Relaxed structures from a DFT study of an O vacancy holding one H in amorphous In-Ga oxide (In:Ga = 3:1)

They can include metastable forms and reference structures, such as a clean host or a free molecule. Learned potentials proposed many of the starting structures, and made any amorphous part.

A periodic cell (Ga18HIn54O107, charge +1), relaxed in HSE06:
180
Lattice="13.2832 0 0 0 13.2832 0 0 0 13.2832" pbc="T T T"
O 13.162 0.342 0.011
O 7.963 12.459 0.032
In 10.861 2.026 0.08
In 0.696 2.604 0.057
O 6.881 4.723 0.05
O 5.095 2.293 0.254
O 3.98 4.771 0.29
O 12.877 11.037 0.301
O 10.284 11.429 0.276
O 13.149 5.224 0.413
O 5.679 7.546 0.395
In 12.243 7.217 0.829
O 5.205 12.678 0.928
Ga 9.334 12.735 1.222
In 9.492 5.406 1.323
Ga 11.362 10.125 1.322
In 3.812 1 1.375
O 2.133 12.941 1.444
O 12.284 2.748 1.518
O 3.072 8.786 1.467
Ga 8.374 8.859 1.475
O 10.481 0.776 1.69
O 7.439 1.526 1.676
In 6.591 3.403 1.655
O 6.846 9.829 1.716
In 2.913 11 1.856
In 0.112 12.447 1.974
O 1.731 3.205 2.06
O 8.603 7.145 2.056
In 5.156 8.572 2.125
In 3.291 4.642 2.285
In 12.887 4.57 2.436
O 11.246 5.946 2.429
O 12.213 8.667 2.359
O 9.748 9.635 2.426
In 6.415 11.713 2.436
O 8.122 4.516 2.655
O 1.188 10.819 2.834
O 11.734 11.419 2.77
O 4.961 3.591 2.919
O 4.615 10.649 2.894
O 8.549 12.341 2.897
O 3.869 6.526 2.98
O 1.293 5.747 3.066
In 2.165 7.842 3.085
In 11.531 1.771 3.319
O 3.351 1.152 3.373
O 13.205 0.538 3.631
In 7.913 1.019 3.713
In 10.698 7.87 3.667
In 1.456 2.028 3.831
In 7.595 6.217 3.761
O 6.233 7.889 3.822
O 6.083 13.188 3.863
H 1.238 5.592 4.024
In 10.032 11.224 3.996
In 13.112 10.027 4.076
O 9.733 2.053 4.202
O 12.832 3.328 4.185
O 0.707 8.16 4.413
O 3.671 8.683 4.371
Ga 4.437 0.262 4.556
Ga 4.636 7.054 4.671
O 8.831 7.749 4.792
Ga 4.461 10.3 4.815
O 7.096 2.543 4.925
O 5.784 5.612 4.941
O 11.266 9.603 4.899
O 6.316 10.422 4.937
In 5.209 3.558 5.001
Ga 7.39 8.888 5.216
O 3.736 11.993 5.247
O 11.456 6.762 5.297
In 9.004 3.443 5.516
O 8.756 10.391 5.515
O 8.325 5.345 5.557
O 0.439 11.252 5.716
O 10.967 12.355 5.681
O 1.493 1.462 5.848
O 4.558 1.62 5.838
O 8.227 0.219 5.937
In 13.033 13.242 5.891
O 0.732 5.174 6.132
In 0.042 7.149 6.093
In 2.769 4.721 6.216
O 11.82 1.673 6.336
O 3.558 6.746 6.253
In 7.286 11.697 6.305
In 12.47 3.687 6.385
In 9.783 6.607 6.54
O 6.548 7.98 6.649
O 4.269 9.789 6.722
In 10.5 10.231 6.733
O 10.523 4.458 6.839
In 10.076 0.615 6.929
In 6.72 1.584 6.906
Ga 3.008 1.734 6.894
In 6.592 5.846 6.921
O 6.043 3.762 7.045
Ga 3.125 8.345 7.09
O 1.319 8.639 7.051
Ga 0.685 10.384 7.302
In 3.906 11.832 7.349
O 5.837 12.828 7.261
O 8.79 2.379 7.412
O 10.222 8.354 7.66
O 3.036 3.299 7.866
O 13.128 12.806 8.023
O 3.174 0.383 8.09
O 12.655 6.902 8.125
O 12.304 10.056 8.139
O 7.421 10.503 8.055
O 8.362 6.001 8.184
O 9.923 11.704 8.153
In 5.838 9.179 8.326
O 2.064 11.1 8.273
O 12.984 3.85 8.517
In 9.202 4.097 8.603
O 5.468 5.803 8.774
Ga 11.692 8.339 8.759
O 6.089 1.69 8.882
O 3.781 8.349 8.87
In 5.501 3.628 9.111
Ga 0.169 5.574 9.088
O 10.787 0.861 9.196
O 4.788 11.133 9.209
In 11.654 12.017 9.219
In 1.504 13.167 9.175
Ga 8.528 11.147 9.33
O 2.024 5.484 9.365
In 5.811 13.04 9.5
In 12.16 2.391 9.836
In 2.143 3.395 9.813
O 6.878 8.19 9.843
O 7.897 12.826 9.783
O 7.405 4.254 9.896
Ga 7.216 6.315 9.871
O 0.885 1.728 9.959
In 3.871 6.551 9.986
In 2.995 10.25 9.999
O 10.35 3.63 10.269
O 11.497 8.408 10.532
In 9.175 0.907 10.593
O 4.098 3.481 10.669
O 12.899 5.69 10.835
O 9.371 10.567 10.812
O 2.377 12.286 10.776
O 1.429 9.379 10.986
O 12.385 11.557 11.03
O 8.63 6.277 11.147
O 5.671 6.375 11.274
O 5.355 13.263 11.498
O 4.294 9.433 11.562
In 9.858 7.928 11.74
In 8.181 4.117 11.802
O 2.994 6.832 11.837
In 6.234 8.527 11.823
In 12.848 9.529 11.817
O 7.986 1.991 11.851
In 11.4 4.765 11.899
O 6.661 10.571 11.855
O 12.309 2.84 11.973
O 1.838 3.856 12.008
O 10.581 0.431 12.061
In 1.219 5.891 12.184
In 4.872 11.452 12.337
Ga 8.428 10.866 12.362
Ga 3.69 3.191 12.471
Ga 11.774 12.336 12.601
In 1.761 12.826 12.61
In 2.593 8.744 12.661
O 8.44 8.974 12.898
In 6.611 0.815 13.001
O 2.593 1.604 12.966
Ga 5.399 5.843 13.01
O 10.615 6.355 12.989
O 0.66 7.839 13.059
O 11.288 8.909 13.121
O 2.934 11.025 13.08
O 9.807 3.836 13.189

A periodic cell (Ga18HIn54O107, charge +1), relaxed in r2SCAN:
180
Lattice="13.2832 0 0 0 13.2832 0 0 0 13.2832" pbc="T T T"
O 13.17 0.35 0.046
O 6.901 4.733 0.038
In 10.846 2.011 0.125
In 0.685 2.566 0.063
O 3.999 4.74 0.172
O 10.289 11.405 0.248
O 5.09 2.293 0.257
O 13.114 5.166 0.333
O 12.909 11.029 0.316
O 5.768 7.558 0.36
In 12.303 7.19 0.866
O 5.239 12.67 0.926
Ga 9.344 12.725 1.212
Ga 11.393 10.116 1.33
In 3.799 0.993 1.369
In 9.553 5.364 1.373
Ga 8.399 8.876 1.435
O 2.154 12.919 1.437
O 3.08 8.732 1.511
O 12.238 2.81 1.57
In 6.565 3.426 1.646
O 6.848 9.836 1.638
O 10.519 0.725 1.723
O 7.442 1.549 1.676
In 2.884 10.938 1.847
O 1.687 3.072 2.006
In 0.123 12.475 2.01
In 3.198 4.595 2.098
O 8.728 7.178 2.081
In 5.185 8.53 2.141
O 12.258 8.67 2.391
O 9.755 9.657 2.416
In 13.06 4.61 2.474
O 11.33 5.931 2.459
In 6.419 11.701 2.453
O 4.235 6.456 2.631
O 8.117 4.527 2.676
O 1.543 5.753 2.702
O 11.752 11.413 2.752
O 4.902 3.656 2.891
O 4.609 10.652 2.889
O 1.212 10.894 2.925
O 8.531 12.338 2.877
In 2.268 7.637 3.13
In 11.552 1.822 3.345
H 4.791 6.057 3.329
O 3.36 1.179 3.383
In 10.692 7.851 3.647
O 13.201 0.546 3.675
In 7.904 1.031 3.704
In 7.629 6.246 3.759
O 6.4 7.974 3.81
In 1.464 2.024 3.881
O 6.076 13.177 3.897
In 10.063 11.253 3.97
In 13.156 9.955 4.086
O 9.727 2.073 4.183
O 12.918 3.355 4.247
O 3.845 8.577 4.278
O 0.841 8.131 4.476
Ga 4.424 0.27 4.569
Ga 4.402 10.322 4.778
O 7.056 2.579 4.889
O 5.688 5.724 4.899
O 8.876 7.745 4.868
O 11.274 9.583 4.895
In 5.142 3.594 4.976
O 6.261 10.426 4.956
Ga 7.468 8.961 5.133
Ga 4.95 7.428 5.247
O 3.671 12.001 5.221
O 11.473 6.719 5.269
In 8.998 3.43 5.523
O 8.733 10.422 5.459
O 8.305 5.34 5.56
O 10.949 12.358 5.643
O 0.42 11.226 5.732
O 4.529 1.638 5.846
O 8.202 0.243 5.9
O 1.478 1.457 5.913
In 13.004 13.218 5.897
In 0.035 7.127 6.101
In 2.747 4.786 6.199
In 7.245 11.729 6.273
O 11.793 1.654 6.366
In 12.496 3.65 6.445
O 0.72 5.18 6.436
O 3.511 6.837 6.395
O 6.345 7.96 6.509
In 9.835 6.583 6.564
O 4.152 9.756 6.678
In 10.478 10.233 6.713
In 6.681 1.59 6.879
Ga 3.003 1.74 6.944
O 10.522 4.439 6.865
In 6.648 5.772 6.927
In 10.043 0.576 6.969
O 6.006 3.768 7
Ga 2.958 8.396 7.235
O 1.165 8.662 7.176
O 5.77 12.828 7.224
In 3.837 11.823 7.323
O 8.751 2.371 7.416
Ga 0.568 10.458 7.38
O 10.144 8.371 7.667
O 3.051 3.328 7.88
O 7.406 10.45 7.986
O 13.053 12.659 8.035
O 3.15 0.373 8.138
O 12.502 6.857 8.116
O 9.845 11.764 8.057
O 8.371 6.01 8.188
O 12.194 10.06 8.194
O 2.039 11.077 8.296
In 5.767 9.211 8.356
O 12.993 3.791 8.602
In 9.197 4.072 8.63
O 5.453 5.829 8.73
O 5.977 1.718 8.832
Ga 11.615 8.328 8.773
O 3.751 8.391 8.941
In 5.427 3.654 9.074
Ga 0.13 5.573 9.053
O 10.744 0.817 9.217
O 4.778 11.116 9.173
In 1.429 13.115 9.183
Ga 8.438 11.233 9.255
In 11.512 11.951 9.313
O 1.982 5.514 9.412
In 5.687 13.088 9.482
O 7.798 12.926 9.607
In 2.057 3.383 9.792
O 6.905 8.194 9.789
In 12.109 2.333 9.889
O 7.369 4.255 9.878
Ga 7.2 6.304 9.871
O 0.843 1.662 9.992
In 3.86 6.533 9.993
In 3.003 10.283 10.058
O 10.305 3.609 10.328
O 11.45 8.473 10.549
In 9.129 0.827 10.628
O 4.048 3.492 10.628
O 9.493 10.948 10.713
O 12.856 5.732 10.81
O 2.419 12.29 10.768
O 1.456 9.339 10.993
O 12.484 11.584 11.049
O 8.618 6.267 11.152
O 5.687 6.379 11.237
O 5.327 13.263 11.507
O 4.369 9.436 11.592
O 6.776 10.62 11.695
In 8.215 4.105 11.784
In 9.899 7.84 11.784
In 6.323 8.546 11.804
In 12.878 9.517 11.842
O 7.968 1.984 11.85
O 3.033 6.816 11.87
O 12.298 2.787 11.997
O 1.805 3.826 11.983
In 11.465 4.738 11.971
O 10.597 0.421 12.07
In 1.222 5.883 12.136
Ga 8.53 10.924 12.306
Ga 3.683 3.153 12.413
In 4.955 11.422 12.364
Ga 11.808 12.339 12.614
In 1.772 12.801 12.605
In 2.634 8.72 12.689
O 8.49 9.017 12.835
O 2.611 1.573 12.922
In 6.601 0.827 13.011
Ga 5.422 5.853 12.984
O 10.628 6.329 13.042
O 0.669 7.832 13.039
O 2.956 10.986 13.069
O 9.802 3.816 13.216
O 11.311 8.88 13.156
O 7.995 12.495 13.266

A periodic cell (Ga18HIn54O107, charge +1), relaxed in HSE06:
180
Lattice="13.2832 0 0 0 13.2832 0 0 0 13.2832" pbc="T T T"
O 13.166 0.341 0.039
O 6.873 4.708 0.021
O 7.988 12.489 0.005
In 10.85 2.025 0.109
In 0.684 2.562 0.052
O 3.992 4.732 0.175
O 5.074 2.274 0.255
O 13.116 5.176 0.329
O 12.901 11.034 0.309
O 10.292 11.419 0.266
O 5.743 7.553 0.364
In 12.299 7.199 0.861
O 5.237 12.671 0.925
Ga 9.346 12.73 1.22
Ga 11.385 10.124 1.334
In 3.794 0.97 1.358
In 9.581 5.378 1.38
O 2.145 12.905 1.443
O 12.248 2.812 1.547
O 3.083 8.727 1.515
Ga 8.407 8.877 1.462
In 6.559 3.434 1.647
O 10.483 0.771 1.71
O 7.416 1.563 1.686
O 6.855 9.825 1.692
In 2.877 10.926 1.859
O 1.685 3.077 2.004
In 0.115 12.464 2.005
In 3.206 4.588 2.103
O 8.767 7.186 2.113
In 5.188 8.527 2.151
O 11.354 5.925 2.448
O 12.236 8.67 2.39
O 9.755 9.674 2.432
In 6.417 11.704 2.443
In 13.076 4.609 2.46
O 8.107 4.561 2.642
O 4.236 6.454 2.648
O 1.56 5.747 2.695
O 11.742 11.424 2.751
O 4.913 3.675 2.899
O 4.606 10.654 2.891
O 1.196 10.885 2.91
O 8.538 12.352 2.888
In 2.284 7.625 3.134
In 11.538 1.841 3.316
H 4.788 6.054 3.343
O 3.361 1.167 3.364
O 13.175 0.554 3.648
In 7.898 1.039 3.703
In 10.69 7.869 3.653
In 1.452 2.004 3.847
In 7.638 6.247 3.767
O 6.404 7.962 3.816
O 6.082 13.174 3.883
In 10.067 11.26 3.981
In 13.159 9.95 4.084
O 9.724 2.081 4.188
O 12.901 3.35 4.221
O 3.856 8.577 4.288
O 0.836 8.123 4.449
Ga 4.428 0.268 4.554
Ga 4.423 10.321 4.784
O 7.054 2.573 4.901
O 5.701 5.72 4.914
O 8.876 7.747 4.877
O 11.278 9.604 4.893
In 5.136 3.598 4.986
O 6.275 10.423 4.976
Ga 7.468 8.956 5.144
O 3.7 11.999 5.231
O 11.472 6.756 5.276
Ga 4.959 7.42 5.253
In 8.988 3.428 5.53
O 8.742 10.422 5.475
O 8.305 5.337 5.558
O 0.406 11.238 5.72
O 10.942 12.371 5.657
O 4.532 1.63 5.833
O 8.2 0.244 5.931
O 1.481 1.436 5.861
In 12.998 13.227 5.883
In 0.046 7.125 6.086
In 2.744 4.783 6.187
In 7.257 11.724 6.289
O 11.802 1.659 6.377
In 12.482 3.662 6.423
O 0.717 5.175 6.372
O 3.515 6.835 6.393
O 6.345 7.952 6.516
In 9.831 6.586 6.553
O 4.169 9.76 6.689
In 10.486 10.224 6.717
O 10.515 4.452 6.846
In 6.679 1.59 6.88
Ga 2.99 1.737 6.908
In 6.647 5.761 6.935
In 10.049 0.594 6.959
O 6.007 3.761 7.016
O 1.187 8.677 7.126
Ga 2.971 8.398 7.226
O 5.787 12.822 7.242
In 3.854 11.827 7.33
O 8.762 2.387 7.417
Ga 0.589 10.462 7.359
O 10.177 8.36 7.66
O 3.005 3.314 7.848
O 7.402 10.459 8.005
O 13.089 12.679 8.025
O 3.137 0.372 8.099
O 12.566 6.884 8.121
O 9.875 11.739 8.085
O 8.367 6.006 8.184
O 12.218 10.062 8.179
O 2.051 11.078 8.29
In 5.762 9.222 8.356
O 12.953 3.816 8.566
In 9.209 4.086 8.627
O 5.46 5.806 8.749
O 6.001 1.704 8.834
Ga 11.641 8.331 8.773
O 3.747 8.388 8.936
In 5.472 3.641 9.102
Ga 0.138 5.567 9.056
O 10.756 0.831 9.221
O 4.77 11.124 9.183
In 1.452 13.142 9.176
Ga 8.468 11.207 9.269
In 11.563 11.976 9.273
O 1.994 5.492 9.399
In 5.734 13.073 9.487
O 7.832 12.898 9.649
In 2.09 3.381 9.783
O 6.858 8.194 9.799
O 0.844 1.696 9.942
In 12.116 2.365 9.869
O 7.391 4.258 9.891
Ga 7.195 6.311 9.879
In 3.855 6.54 9.982
In 2.985 10.291 10.056
O 10.324 3.636 10.312
O 11.453 8.449 10.548
In 9.144 0.834 10.632
O 4.062 3.444 10.623
O 12.876 5.708 10.812
O 9.429 10.836 10.753
O 2.37 12.291 10.777
O 1.443 9.375 11.019
O 12.421 11.567 11.044
O 8.605 6.287 11.16
O 5.665 6.379 11.243
O 5.356 13.244 11.502
O 4.325 9.442 11.587
O 7.977 1.985 11.849
In 8.216 4.113 11.795
O 3.003 6.822 11.843
In 9.89 7.86 11.79
In 6.263 8.535 11.806
In 12.858 9.518 11.838
O 6.721 10.581 11.797
O 12.299 2.794 11.985
O 1.815 3.817 11.982
In 11.473 4.748 11.972
O 10.587 0.429 12.08
In 1.221 5.871 12.144
Ga 8.485 10.9 12.335
Ga 3.68 3.139 12.416
In 4.925 11.431 12.373
Ga 11.789 12.336 12.613
In 1.756 12.787 12.622
In 2.614 8.716 12.689
O 2.595 1.56 12.93
O 8.494 9.008 12.874
In 6.607 0.828 13.012
Ga 5.412 5.846 12.987
O 10.632 6.337 13.032
O 0.664 7.825 13.038
O 2.956 10.995 13.088
O 9.809 3.833 13.211
O 11.314 8.887 13.157

A periodic cell (Ga18HIn54O107, charge +1), relaxed in r2SCAN:
180
Lattice="13.2832 0 0 0 13.2832 0 0 0 13.2832" pbc="T T T"
O 13.159 0.366 0.025
O 6.974 4.723 0.046
O 7.976 12.448 0.045
In 10.854 1.978 0.114
In 0.692 2.531 0.131
O 4.095 4.765 0.233
O 10.294 11.412 0.217
O 5.091 2.279 0.342
O 13.059 5.201 0.339
O 5.744 7.546 0.324
O 12.906 11.051 0.276
In 12.305 7.214 0.871
O 5.232 12.654 0.957
Ga 9.351 12.689 1.235
Ga 11.372 10.112 1.312
In 3.785 0.955 1.403
In 9.448 5.372 1.389
O 3.067 8.77 1.426
Ga 8.357 8.839 1.426
O 2.117 12.897 1.438
O 12.266 2.798 1.552
O 6.811 9.803 1.63
O 10.512 0.715 1.716
O 7.438 1.545 1.706
In 6.526 3.412 1.663
In 2.897 10.945 1.839
O 1.758 3.106 2.034
O 8.489 7.117 2.012
In 0.1 12.424 1.988
In 5.134 8.507 2.108
In 3.233 4.737 2.159
O 12.236 8.678 2.361
O 9.741 9.598 2.376
In 13.012 4.638 2.486
O 11.252 5.932 2.489
In 6.411 11.664 2.495
O 1.452 5.801 2.554
O 8.061 4.481 2.724
O 11.708 11.402 2.731
O 1.167 10.78 2.823
O 4.05 6.573 2.869
O 4.606 10.644 2.886
O 8.534 12.293 2.892
O 4.85 3.614 2.954
In 2.138 7.716 3.015
In 11.555 1.811 3.342
O 3.322 1.11 3.398
O 13.2 0.526 3.636
In 7.951 0.988 3.705
In 10.758 7.804 3.691
In 1.445 2.01 3.822
In 7.572 6.225 3.783
O 6.252 7.907 3.867
O 6.087 13.192 3.912
In 10.039 11.176 3.977
O 9.727 2.11 4.122
In 13.166 9.934 4.111
O 12.891 3.364 4.215
O 3.628 8.69 4.26
O 0.656 8.008 4.359
Ga 4.438 0.288 4.594
Ga 4.602 7.077 4.629
O 8.862 7.721 4.787
Ga 4.396 10.285 4.799
O 7.15 2.5 4.946
O 11.273 9.559 4.892
O 6.272 10.409 4.912
In 5.373 3.548 4.964
O 5.711 5.598 4.964
Ga 7.395 8.88 5.201
O 3.701 12.014 5.229
O 11.497 6.688 5.338
In 9.05 3.445 5.506
O 8.719 10.356 5.484
O 8.267 5.33 5.595
O 10.955 12.307 5.623
O 0.466 11.276 5.659
O 4.462 1.772 5.787
In 12.982 13.216 5.843
O 8.254 0.197 5.879
O 1.42 1.602 5.879
O 3.531 6.803 6.144
In 0.122 7.047 6.112
O 11.762 1.644 6.248
In 7.24 11.718 6.235
In 12.518 3.624 6.415
O 0.823 5.084 6.471
In 9.787 6.573 6.539
O 6.575 7.977 6.675
O 4.205 9.778 6.688
In 10.459 10.18 6.719
In 6.754 1.572 6.928
Ga 2.945 1.809 6.901
O 10.495 4.433 6.862
O 1.238 8.757 6.928
In 10.073 0.524 6.952
O 6.051 3.778 7.039
In 6.515 5.861 6.952
Ga 3.03 8.336 7.163
O 5.79 12.893 7.173
Ga 0.612 10.475 7.301
In 3.869 11.846 7.321
O 8.774 2.322 7.397
In 2.702 5.327 7.497
O 10.164 8.318 7.684
O 3.074 3.298 7.978
O 7.409 10.557 8.024
O 13.072 12.651 7.967
O 3.1 0.413 8.053
O 12.605 6.847 8.144
O 12.24 10.037 8.132
O 9.877 11.725 8.052
O 8.313 5.988 8.2
H 2.239 7.008 8.179
In 5.86 9.231 8.294
O 2.054 11.092 8.278
O 4.776 5.63 8.52
O 12.692 3.733 8.59
In 9.123 4.028 8.584
Ga 11.675 8.309 8.742
O 6.037 1.732 8.874
O 3.915 8.518 8.914
O 10.795 0.739 9.145
In 5.356 3.63 9.104
Ga 13.211 5.429 9.13
In 1.431 13.084 9.139
O 4.806 11.216 9.18
Ga 8.484 11.29 9.281
In 11.557 11.922 9.265
In 5.753 13.102 9.524
O 1.751 5.202 9.559
O 7.868 12.99 9.625
O 6.952 8.159 9.801
In 12.052 2.26 9.927
O 7.265 4.357 9.886
Ga 7.452 6.352 9.932
O 0.792 1.594 10.019
In 2.1 3.186 10.008
In 3.054 10.325 10.029
In 3.987 6.771 10.077
O 9.993 3.233 10.314
In 9.161 1.033 10.54
O 11.499 8.5 10.514
O 4.072 3.291 10.735
O 9.5 10.868 10.723
O 2.426 12.317 10.747
O 12.692 5.736 10.864
O 1.497 9.357 10.95
O 12.513 11.599 11.015
O 8.843 6.19 11.131
O 5.785 6.353 11.188
O 5.341 13.272 11.541
O 4.389 9.4 11.575
O 6.78 10.648 11.681
In 8.221 4.027 11.759
O 3.004 6.794 11.839
In 9.971 7.882 11.786
In 6.37 8.584 11.817
In 12.912 9.54 11.804
O 7.908 1.958 11.893
O 10.606 0.447 11.998
O 12.288 2.82 11.986
O 1.828 3.827 12.137
In 1.177 5.865 12.085
In 11.463 4.757 12.175
Ga 8.54 10.936 12.304
In 4.962 11.428 12.377
Ga 3.715 3.146 12.537
Ga 11.797 12.351 12.567
In 1.763 12.795 12.59
In 2.628 8.728 12.651
O 8.48 8.998 12.813
O 2.616 1.545 12.952
Ga 5.509 5.836 12.957
O 0.663 7.816 12.981
O 2.974 11.011 13.042
In 6.607 0.794 13.064
O 10.576 6.388 13.143
O 11.345 8.911 13.114
O 9.809 3.807 13.239

A periodic cell (Ga18HIn54O107, charge +1), relaxed in HSE06:
180
Lattice="13.2832 0 0 0 13.2832 0 0 0 13.2832" pbc="T T T"
O 13.162 0.362 0.017
O 6.944 4.695 0.03
In 10.848 1.988 0.098
In 0.69 2.525 0.126
O 7.978 12.446 0.059
O 4.077 4.764 0.234
O 10.297 11.418 0.225
O 5.077 2.268 0.344
O 13.08 5.217 0.342
O 5.72 7.543 0.339
O 12.904 11.059 0.269
In 12.321 7.224 0.867
O 5.242 12.657 0.956
Ga 9.359 12.687 1.239
Ga 11.372 10.114 1.312
In 3.787 0.927 1.386
In 9.474 5.382 1.405
O 3.055 8.758 1.427
Ga 8.362 8.835 1.442
O 2.113 12.88 1.436
O 12.265 2.807 1.529
O 10.487 0.748 1.7
O 7.418 1.556 1.719
In 6.52 3.415 1.662
O 6.817 9.787 1.683
In 2.881 10.924 1.84
O 1.738 3.118 2.047
O 8.5 7.113 2.02
In 0.094 12.419 1.981
In 5.128 8.505 2.126
In 3.234 4.734 2.163
O 12.238 8.672 2.363
O 9.751 9.595 2.381
In 13.029 4.634 2.482
O 11.273 5.932 2.488
In 6.408 11.663 2.49
O 1.462 5.795 2.579
O 8.056 4.5 2.702
O 11.698 11.412 2.72
O 1.156 10.791 2.825
O 4.042 6.568 2.889
O 4.596 10.65 2.877
O 8.544 12.298 2.897
O 4.865 3.647 2.962
In 2.153 7.701 3.034
In 11.547 1.826 3.313
O 3.328 1.107 3.371
O 13.181 0.533 3.616
In 7.952 0.987 3.702
In 10.768 7.814 3.692
In 1.441 1.989 3.801
In 7.577 6.226 3.782
O 6.255 7.888 3.875
O 6.093 13.188 3.9
In 10.045 11.176 3.979
O 9.732 2.104 4.131
In 13.172 9.932 4.11
O 12.867 3.362 4.203
O 3.656 8.691 4.256
O 0.687 8.029 4.381
Ga 4.444 0.297 4.577
Ga 4.604 7.069 4.644
O 8.869 7.719 4.781
Ga 4.414 10.295 4.796
O 7.153 2.488 4.95
O 11.28 9.574 4.883
O 6.288 10.406 4.913
In 5.392 3.549 4.967
O 5.707 5.593 4.988
Ga 7.401 8.874 5.202
O 3.729 12.022 5.233
O 11.503 6.721 5.341
In 9.039 3.443 5.499
O 8.729 10.356 5.49
O 8.267 5.33 5.583
O 10.957 12.309 5.628
O 0.457 11.265 5.664
O 1.432 1.589 5.841
O 4.453 1.787 5.758
In 12.98 13.208 5.835
O 8.262 0.192 5.894
In 0.123 7.053 6.119
O 3.524 6.81 6.161
In 7.248 11.716 6.234
O 11.78 1.633 6.268
In 12.494 3.628 6.401
O 0.802 5.091 6.479
In 9.789 6.571 6.524
O 6.59 7.97 6.681
O 4.226 9.796 6.683
In 10.468 10.173 6.713
O 10.478 4.436 6.827
In 10.082 0.53 6.941
In 6.766 1.57 6.933
Ga 2.942 1.823 6.876
O 6.069 3.773 7.044
In 6.525 5.852 6.957
O 1.263 8.738 6.961
Ga 3.061 8.357 7.157
O 5.809 12.9 7.167
Ga 0.633 10.463 7.302
In 3.891 11.86 7.323
O 8.779 2.329 7.383
In 2.676 5.335 7.52
O 10.174 8.313 7.665
O 3.092 0.421 8.017
O 3.062 3.31 7.955
O 7.399 10.578 8.034
O 13.102 12.649 7.958
O 12.252 10.03 8.118
O 9.901 11.703 8.063
O 8.318 5.973 8.2
O 12.604 6.855 8.15
H 2.301 6.986 8.27
In 5.881 9.229 8.285
O 2.073 11.096 8.272
O 4.796 5.622 8.535
O 12.594 3.747 8.569
In 9.121 4.022 8.572
Ga 11.669 8.312 8.744
O 6.026 1.731 8.864
O 3.94 8.545 8.899
O 10.805 0.731 9.143
In 5.368 3.631 9.111
Ga 13.164 5.412 9.125
In 1.452 13.102 9.122
O 4.796 11.254 9.191
In 11.593 11.937 9.231
Ga 8.501 11.297 9.279
O 1.685 5.147 9.549
In 5.777 13.11 9.532
O 7.885 12.996 9.63
O 6.92 8.146 9.808
In 12.041 2.267 9.914
O 7.266 4.365 9.9
Ga 7.462 6.351 9.939
O 0.784 1.618 9.958
In 2.112 3.176 10.005
In 3.052 10.343 10.032
In 4.023 6.808 10.057
O 9.957 3.197 10.286
In 9.171 1.036 10.545
O 11.483 8.496 10.516
O 4.068 3.269 10.731
O 9.439 10.828 10.744
O 2.384 12.326 10.752
O 12.671 5.724 10.867
O 1.496 9.405 10.977
O 12.456 11.575 11.009
O 8.841 6.203 11.144
O 5.778 6.367 11.208
O 5.372 13.259 11.546
O 4.363 9.394 11.566
In 8.219 4.021 11.762
O 2.974 6.8 11.773
In 9.971 7.884 11.805
In 6.338 8.57 11.827
In 12.901 9.54 11.794
O 6.741 10.613 11.764
O 7.92 1.954 11.906
O 10.604 0.453 12.002
O 12.278 2.824 11.973
In 1.172 5.854 12.047
O 1.822 3.816 12.136
In 11.488 4.765 12.215
Ga 8.51 10.921 12.324
In 4.95 11.435 12.388
Ga 3.709 3.139 12.539
In 2.62 8.712 12.642
Ga 11.785 12.346 12.563
In 1.755 12.784 12.602
O 8.483 8.99 12.836
O 2.604 1.539 12.964
Ga 5.5 5.83 12.966
O 0.662 7.803 12.956
In 6.615 0.797 13.072
O 11.359 8.913 13.117
O 2.988 11.018 13.052
O 9.816 3.824 13.232
O 10.59 6.396 13.155
